Relaxed structures: I-42d AgAlTe2(101) on Cmcm CaSO4(100)

2 cells of AgAlTe2(101) on 2 of CaSO4(100), with [010] along [010]; the film is strained by +2.5% and −2.5% in the plane and +0.4% along its normal. The learned potential PET-MAD placed the film on the substrate, for up to three pairs of terminations. DFT then relaxed up to 6 Å on each side of the interface, with the rest of the substrate held and the rest of the film rigid, and the same atoms of each slab alone.

The interface (16 Ag, 16 Al, 24 Ca, 96 O, 24 S and 32 Te atoms), relaxed in r2SCAN+rVV10:
208
Lattice="6.1802 0 0 0 13.9425 0 0 0 56" pbc="T T F"
O 6.127 1.747 6.61
O 0.054 5.233 6.612
O 6.127 8.718 6.61
O 0.054 12.204 6.612
O 1.854 0.574 7.619
O 1.854 2.918 7.622
O 4.328 4.059 7.621
O 4.326 6.402 7.625
O 1.854 7.545 7.619
O 1.854 9.889 7.622
O 4.328 11.03 7.621
O 4.326 13.373 7.625
S 0.934 1.746 7.679
S 5.246 5.231 7.683
S 0.934 8.717 7.679
S 5.246 12.202 7.683
Ca 4.066 1.745 7.857
Ca 2.111 5.231 7.856
Ca 4.066 8.716 7.857
Ca 2.111 12.203 7.856
O 0.186 1.744 8.972
O 5.996 5.231 8.974
O 0.186 8.715 8.972
O 5.996 12.202 8.974
O 3.147 1.741 10.064
O 3.034 5.231 10.064
O 3.147 8.712 10.064
O 3.034 12.202 10.064
O 4.911 0.56 11.246
Ca 0.917 1.743 11.238
O 4.91 2.926 11.245
O 1.27 4.045 11.243
Ca 5.262 5.229 11.239
O 1.269 6.411 11.247
O 4.911 7.532 11.246
Ca 0.917 8.714 11.238
O 4.91 9.897 11.245
O 1.27 11.017 11.243
Ca 5.262 12.201 11.239
O 1.269 13.383 11.247
S 4.026 1.743 11.255
S 2.154 5.229 11.255
S 4.026 8.714 11.255
S 2.154 12.2 11.255
O 3.157 1.743 12.447
O 3.023 5.228 12.447
O 3.157 8.714 12.447
O 3.023 12.2 12.447
O 0.067 1.743 13.543
O 6.114 5.228 13.543
O 0.067 8.714 13.543
O 6.114 12.2 13.543
O 1.824 0.563 14.731
S 0.94 1.743 14.731
Ca 4.013 1.743 14.731
O 1.824 2.922 14.731
O 4.356 4.049 14.731
Ca 2.167 5.228 14.731
S 5.24 5.228 14.731
O 4.356 6.408 14.731
O 1.824 7.535 14.731
S 0.94 8.714 14.731
Ca 4.013 8.714 14.731
O 1.824 9.894 14.731
O 4.356 11.02 14.731
Ca 2.167 12.2 14.731
S 5.24 12.2 14.731
O 4.356 13.379 14.731
O 0.067 1.743 15.92
O 6.114 5.228 15.92
O 0.067 8.714 15.92
O 6.114 12.2 15.92
O 3.157 1.743 17.016
O 3.023 5.228 17.016
O 3.157 8.714 17.016
O 3.023 12.2 17.016
O 4.914 0.563 18.204
Ca 0.923 1.743 18.204
S 4.03 1.743 18.204
O 4.914 2.922 18.204
O 1.266 4.049 18.204
S 2.15 5.228 18.204
Ca 5.257 5.228 18.204
O 1.266 6.408 18.204
O 4.914 7.535 18.204
Ca 0.923 8.714 18.204
S 4.03 8.714 18.204
O 4.914 9.894 18.204
O 1.266 11.02 18.204
S 2.15 12.2 18.204
Ca 5.257 12.2 18.204
O 1.266 13.379 18.204
O 3.157 1.743 19.392
O 3.023 5.228 19.392
O 3.157 8.714 19.392
O 3.023 12.2 19.392
O 0.067 1.743 20.488
O 6.114 5.228 20.488
O 0.067 8.714 20.488
O 6.114 12.2 20.488
O 1.846 0.559 21.641
O 1.834 7.508 21.642
S 0.957 1.737 21.669
Ca 4.034 1.732 21.666
O 1.835 2.93 21.673
O 4.377 4.053 21.745
Ca 2.2 5.226 21.686
S 5.264 5.238 21.699
O 4.364 6.41 21.7
S 0.954 8.696 21.672
Ca 4.031 8.713 21.654
O 1.839 9.878 21.679
O 4.346 11.008 21.668
Ca 2.154 12.193 21.68
S 5.234 12.189 21.678
O 4.35 13.372 21.69
O 0.093 1.721 22.868
O 6.161 5.263 22.88
O 0.091 8.681 22.874
O 6.102 12.174 22.876
O 3.223 1.647 23.88
O 3.256 8.585 23.865
O 2.84 12.162 23.933
O 3.165 5.439 24.199
O 4.912 2.973 25.028
Ca 0.959 1.74 25.127
S 4.022 1.782 25.129
O 1.386 4.079 25.073
S 4.011 8.658 25.14
Ca 0.917 8.766 25.148
O 4.874 9.87 25.147
Ca 5.148 12.217 25.113
Ca 5.325 5.211 25.196
S 2.092 12.238 25.221
O 1.151 13.391 25.221
O 4.948 0.628 25.274
S 2.187 5.287 25.28
O 4.973 7.524 25.276
O 1.244 6.414 25.353
O 1.195 11.053 25.364
O 3.083 1.893 26.237
O 3.023 8.638 26.215
O 3.078 12.342 26.284
O 2.979 5.227 26.586
Te 0.517 3.344 27.995
Al 2.259 5.218 28.379
Te 4.365 10.245 28.483
Te 0.983 7.493 28.87
Te 4.093 0.478 29.121
Al 5.1 12.174 29.923
Al 5.31 2.608 30.045
Al 2.465 9.384 29.972
Te 3.837 4.754 30.441
Te 1.253 11.643 30.787
Ag 5.663 6.812 31.128
Ag 2.489 0.163 31.328
Te 0.677 2.068 32.092
Te 3.883 8.818 32.12
Ag 5.454 11.113 32.642
Ag 2.398 4.171 32.737
Te 0.814 6.279 33.583
Te 3.904 13.25 33.583
Al 5.446 1.356 34.176
Al 2.356 8.328 34.176
Te 4.028 3.465 34.876
Te 0.938 10.437 34.876
Al 5.443 5.574 35.58
Al 2.353 12.545 35.58
Te 0.817 0.654 36.174
Te 3.907 7.626 36.174
Ag 2.331 2.839 36.983
Ag 5.421 9.811 36.983
Te 0.71 4.98 37.692
Te 3.8 11.951 37.692
Ag 5.421 0.152 38.403
Ag 2.331 7.123 38.403
Te 3.904 2.337 39.212
Te 0.814 9.308 39.212
Al 5.446 4.385 39.805
Al 2.356 11.357 39.805
Te 4.028 6.494 40.506
Te 0.938 13.466 40.506
Al 2.353 1.632 41.21
Al 5.443 8.603 41.21
Te 0.817 3.683 41.804
Te 3.907 10.655 41.804
Ag 2.331 5.869 42.612
Ag 5.421 12.84 42.612
Te 3.8 1.038 43.322
Te 0.71 8.009 43.322
Ag 5.421 3.181 44.032
Ag 2.331 10.152 44.032
Te 3.906 5.341 44.864
Te 0.816 12.312 44.864
Al 2.371 0.404 45.429
Al 5.461 7.376 45.429
Te 0.97 2.549 46.105
Te 4.06 9.52 46.105
Al 2.427 4.62 46.941
Al 5.517 11.592 46.941
Te 0.969 6.826 47.377
Te 4.059 13.797 47.377
Ag 5.054 2.514 47.849
Ag 1.964 9.485 47.849
Ag 5.209 5.419 48.471
Ag 2.119 12.39 48.471
Te 3.233 3.913 49.297
Te 0.143 10.884 49.297

The strained slab of I-42d AgAlTe2(101) alone (16 Ag, 16 Al and 32 Te atoms), relaxed in r2SCAN+rVV10:
64
Lattice="6.1802 0 0 0 13.9425 0 0 0 34.56" pbc="T T F"
Te 0.835 3.271 6.646
Te 3.925 10.242 6.646
Te 3.952 0.533 7.583
Te 0.862 7.504 7.583
Al 1.911 5.174 7.921
Al 5.002 12.145 7.921
Al 5.431 2.496 8.539
Al 2.341 9.467 8.539
Te 4.013 4.648 9.293
Te 0.923 11.619 9.293
Ag 5.606 6.888 9.865
Ag 2.515 13.86 9.865
Te 0.681 1.882 10.67
Te 3.771 8.853 10.67
Ag 2.296 4.023 11.378
Ag 5.386 10.994 11.378
Te 0.805 6.225 12.202
Te 3.895 13.196 12.202
Al 5.437 1.302 12.795
Al 2.347 8.274 12.795
Te 4.019 3.411 13.495
Te 0.929 10.383 13.495
Al 5.434 5.52 14.2
Al 2.344 12.491 14.2
Te 0.808 0.6 14.793
Te 3.898 7.572 14.793
Ag 2.322 2.785 15.602
Ag 5.412 9.757 15.602
Te 0.701 4.926 16.311
Te 3.791 11.897 16.311
Ag 5.412 0.098 17.022
Ag 2.322 7.069 17.022
Te 3.895 2.283 17.832
Te 0.805 9.254 17.832
Al 5.437 4.332 18.425
Al 2.347 11.303 18.425
Te 4.019 6.44 19.125
Te 0.929 13.412 19.125
Al 2.344 1.578 19.829
Al 5.434 8.549 19.829
Te 0.808 3.629 20.423
Te 3.898 10.601 20.423
Ag 2.322 5.814 21.232
Ag 5.412 12.786 21.232
Te 3.791 0.984 21.941
Te 0.701 7.955 21.941
Ag 5.412 3.127 22.652
Ag 2.322 10.098 22.652
Te 3.897 5.287 23.483
Te 0.806 12.258 23.483
Al 2.362 0.35 24.049
Al 5.452 7.322 24.049
Te 0.961 2.495 24.724
Te 4.051 9.466 24.724
Al 2.418 4.566 25.56
Al 5.508 11.538 25.56
Te 0.96 6.772 25.996
Te 4.05 13.743 25.996
Ag 5.045 2.46 26.468
Ag 1.954 9.431 26.468
Ag 5.2 5.365 27.09
Ag 2.11 12.336 27.09
Te 3.224 3.859 27.916
Te 0.134 10.831 27.916

The interface (16 Ag, 16 Al, 24 Ca, 96 O, 24 S and 32 Te atoms), relaxed in r2SCAN+rVV10:
208
Lattice="6.1802 0 0 0 13.9425 0 0 0 57.6" pbc="T T F"
O 6.127 1.747 7.192
O 0.054 5.233 7.194
O 6.127 8.718 7.192
O 0.054 12.204 7.194
O 1.854 0.574 8.201
O 1.854 2.918 8.204
O 4.328 4.059 8.204
O 4.326 6.402 8.208
O 1.854 7.545 8.201
O 1.854 9.889 8.204
O 4.328 11.03 8.204
O 4.326 13.373 8.208
S 0.934 1.746 8.262
S 5.246 5.231 8.265
S 0.934 8.717 8.262
S 5.246 12.202 8.265
Ca 4.066 1.745 8.439
Ca 2.111 5.231 8.439
Ca 4.066 8.716 8.439
Ca 2.111 12.203 8.439
O 0.186 1.744 9.554
O 5.996 5.231 9.556
O 0.186 8.715 9.554
O 5.996 12.202 9.556
O 3.147 1.741 10.646
O 3.034 5.231 10.647
O 3.147 8.712 10.646
O 3.034 12.202 10.647
O 4.911 0.56 11.828
Ca 0.917 1.743 11.82
S 4.026 1.743 11.837
O 4.91 2.926 11.827
O 1.27 4.045 11.825
S 2.154 5.229 11.837
Ca 5.262 5.229 11.822
O 1.269 6.411 11.83
O 4.911 7.532 11.828
Ca 0.917 8.714 11.82
S 4.026 8.714 11.837
O 4.91 9.897 11.827
O 1.27 11.017 11.825
S 2.154 12.2 11.837
Ca 5.262 12.201 11.822
O 1.269 13.383 11.83
O 3.157 1.743 13.029
O 3.023 5.228 13.029
O 3.157 8.714 13.029
O 3.023 12.2 13.029
O 0.067 1.743 14.125
O 6.114 5.228 14.125
O 0.067 8.714 14.125
O 6.114 12.2 14.125
O 1.824 0.563 15.314
S 0.94 1.743 15.314
Ca 4.013 1.743 15.314
O 1.824 2.922 15.314
O 4.356 4.049 15.314
Ca 2.167 5.228 15.314
S 5.24 5.228 15.314
O 4.356 6.408 15.314
O 1.824 7.535 15.314
S 0.94 8.714 15.314
Ca 4.013 8.714 15.314
O 1.824 9.894 15.314
O 4.356 11.02 15.314
Ca 2.167 12.2 15.314
S 5.24 12.2 15.314
O 4.356 13.379 15.314
O 0.067 1.743 16.502
O 6.114 5.228 16.502
O 0.067 8.714 16.502
O 6.114 12.2 16.502
O 3.157 1.743 17.598
O 3.023 5.228 17.598
O 3.157 8.714 17.598
O 3.023 12.2 17.598
O 4.914 0.563 18.786
Ca 0.923 1.743 18.786
S 4.03 1.743 18.786
O 4.914 2.922 18.786
O 1.266 4.049 18.786
S 2.15 5.228 18.786
Ca 5.257 5.228 18.786
O 1.266 6.408 18.786
O 4.914 7.535 18.786
Ca 0.923 8.714 18.786
S 4.03 8.714 18.786
O 4.914 9.894 18.786
O 1.266 11.02 18.786
S 2.15 12.2 18.786
Ca 5.257 12.2 18.786
O 1.266 13.379 18.786
O 3.157 1.743 19.975
O 3.023 5.228 19.975
O 3.157 8.714 19.975
O 3.023 12.2 19.975
O 0.067 1.743 21.07
O 6.114 5.228 21.07
O 0.067 8.714 21.07
O 6.114 12.2 21.07
O 1.826 0.562 22.272
S 0.938 1.743 22.266
Ca 4.012 1.744 22.274
O 1.825 2.926 22.276
O 4.358 4.048 22.28
Ca 2.17 5.232 22.278
S 5.24 5.234 22.262
O 4.352 6.414 22.256
O 1.827 7.531 22.26
S 0.945 8.714 22.258
Ca 4.019 8.713 22.253
O 1.829 9.897 22.261
O 4.346 11.017 22.256
Ca 2.159 12.2 22.262
S 5.235 12.196 22.259
O 4.354 13.382 22.272
O 0.061 1.742 23.46
O 6.118 5.247 23.456
O 0.068 8.716 23.453
O 6.109 12.185 23.455
O 2.949 5.309 24.541
O 3.268 8.689 24.492
O 2.879 12.177 24.52
O 3.265 1.718 24.56
Ca 0.971 1.759 25.716
Ca 5.232 5.232 25.691
Ca 0.949 8.715 25.666
Ca 5.191 12.194 25.667
S 4.048 1.739 25.825
O 1.278 4.055 25.794
S 2.175 5.243 25.814
S 4.007 8.692 25.785
S 2.13 12.222 25.808
O 1.2 13.384 25.833
O 4.967 0.574 25.894
O 4.945 2.923 25.86
O 1.237 6.397 25.915
O 4.95 7.54 25.858
O 4.899 9.884 25.858
O 1.229 11.039 25.922
O 3.007 8.655 26.844
O 3.077 1.74 26.924
O 3.142 5.206 26.908
O 3.119 12.292 26.875
Te 0.752 3.404 29.138
Te 4.067 10.436 29.289
Ag 2.951 1.946 29.497
Ag 6.068 8.913 29.939
Ag 2.757 4.761 30.381
Ag 5.824 11.884 30.718
Te 4.662 0.545 30.983
Te 1.747 7.43 31.035
Al 6.163 2.672 31.493
Al 3.202 9.628 31.569
Te 4.724 4.758 32.292
Te 1.731 11.698 32.394
Al 0.019 6.863 32.962
Al 3.067 13.888 32.997
Te 1.493 1.972 33.548
Te 4.665 8.89 33.62
Ag 3.035 4.115 34.397
Ag 6.125 11.086 34.397
Te 1.414 6.256 35.106
Te 4.504 13.227 35.106
Ag 6.125 1.427 35.817
Ag 3.034 8.399 35.817
Te 4.608 3.612 36.626
Te 1.518 10.584 36.626
Al 6.15 5.661 37.219
Al 3.059 12.632 37.219
Te 1.642 0.799 37.92
Te 4.732 7.77 37.92
Al 3.057 2.907 38.624
Al 6.147 9.879 38.624
Te 1.521 4.959 39.218
Te 4.611 11.93 39.218
Ag 6.125 0.173 40.026
Ag 3.035 7.144 40.026
Te 4.504 2.313 40.736
Te 1.414 9.285 40.736
Ag 6.125 4.457 41.446
Ag 3.034 11.428 41.446
Te 4.608 6.641 42.256
Te 1.518 13.613 42.256
Al 3.059 1.719 42.849
Al 6.15 8.69 42.849
Te 1.642 3.828 43.549
Te 4.732 10.799 43.549
Al 3.057 5.936 44.254
Al 6.147 12.908 44.254
Te 4.611 1.017 44.847
Te 1.521 7.988 44.847
Ag 6.084 3.224 45.657
Ag 2.994 10.195 45.657
Te 4.476 5.364 46.379
Te 1.386 12.335 46.379
Ag 3.212 0.369 47.174
Ag 0.122 7.34 47.174
Te 1.62 2.605 47.757
Te 4.71 9.576 47.757
Al 3.046 4.752 48.515
Al 6.136 11.723 48.515
Al 5.71 2.065 49.144
Al 2.619 9.036 49.144
Te 1.56 6.713 49.475
Te 4.65 13.684 49.475
Te 4.648 3.992 50.403
Te 1.558 10.963 50.403

The strained slab of I-42d AgAlTe2(101) alone (16 Ag, 16 Al and 32 Te atoms), relaxed in r2SCAN+rVV10:
64
Lattice="6.1802 0 0 0 13.9425 0 0 0 34.56" pbc="T T F"
Te 0.842 3.387 6.643
Te 3.931 10.361 6.646
Ag 2.827 1.893 7.475
Ag 5.916 8.865 7.475
Ag 2.66 4.784 8.097
Ag 5.749 11.759 8.098
Te 4.757 0.477 8.57
Te 1.665 7.446 8.566
Al 0.036 2.681 8.999
Al 3.125 9.651 8.999
Te 4.759 4.754 9.839
Te 1.669 11.724 9.839
Al 6.154 6.901 10.514
Al 3.062 13.873 10.513
Te 1.512 1.967 11.078
Te 4.603 8.939 11.079
Ag 3.024 4.128 11.91
Ag 6.114 11.099 11.91
Te 1.403 6.269 12.62
Te 4.493 13.24 12.62
Ag 6.113 1.44 13.33
Ag 3.023 8.412 13.33
Te 4.596 3.625 14.14
Te 1.506 10.596 14.14
Al 6.138 5.674 14.733
Al 3.048 12.645 14.733
Te 1.631 0.812 15.433
Te 4.721 7.783 15.433
Al 3.045 2.92 16.137
Al 6.135 9.891 16.137
Te 1.51 4.972 16.731
Te 4.6 11.943 16.731
Ag 6.114 0.186 17.54
Ag 3.024 7.157 17.54
Te 4.493 2.326 18.249
Te 1.403 9.298 18.249
Ag 6.113 4.469 18.96
Ag 3.023 11.441 18.96
Te 4.596 6.654 19.769
Te 1.506 13.626 19.769
Al 3.048 1.732 20.362
Al 6.138 8.703 20.362
Te 1.631 3.841 21.063
Te 4.721 10.812 21.063
Al 3.045 5.949 21.767
Al 6.135 12.921 21.767
Te 4.6 1.03 22.361
Te 1.51 8.001 22.361
Ag 6.073 3.237 23.17
Ag 2.983 10.208 23.17
Te 4.465 5.377 23.892
Te 1.375 12.348 23.892
Ag 3.201 0.382 24.688
Ag 0.111 7.353 24.688
Te 1.608 2.618 25.27
Te 4.699 9.589 25.27
Al 3.034 4.765 26.028
Al 6.124 11.736 26.028
Al 5.698 2.078 26.658
Al 2.608 9.049 26.658
Te 1.549 6.726 26.988
Te 4.639 13.697 26.988
Te 4.637 4.005 27.917
Te 1.547 10.976 27.917
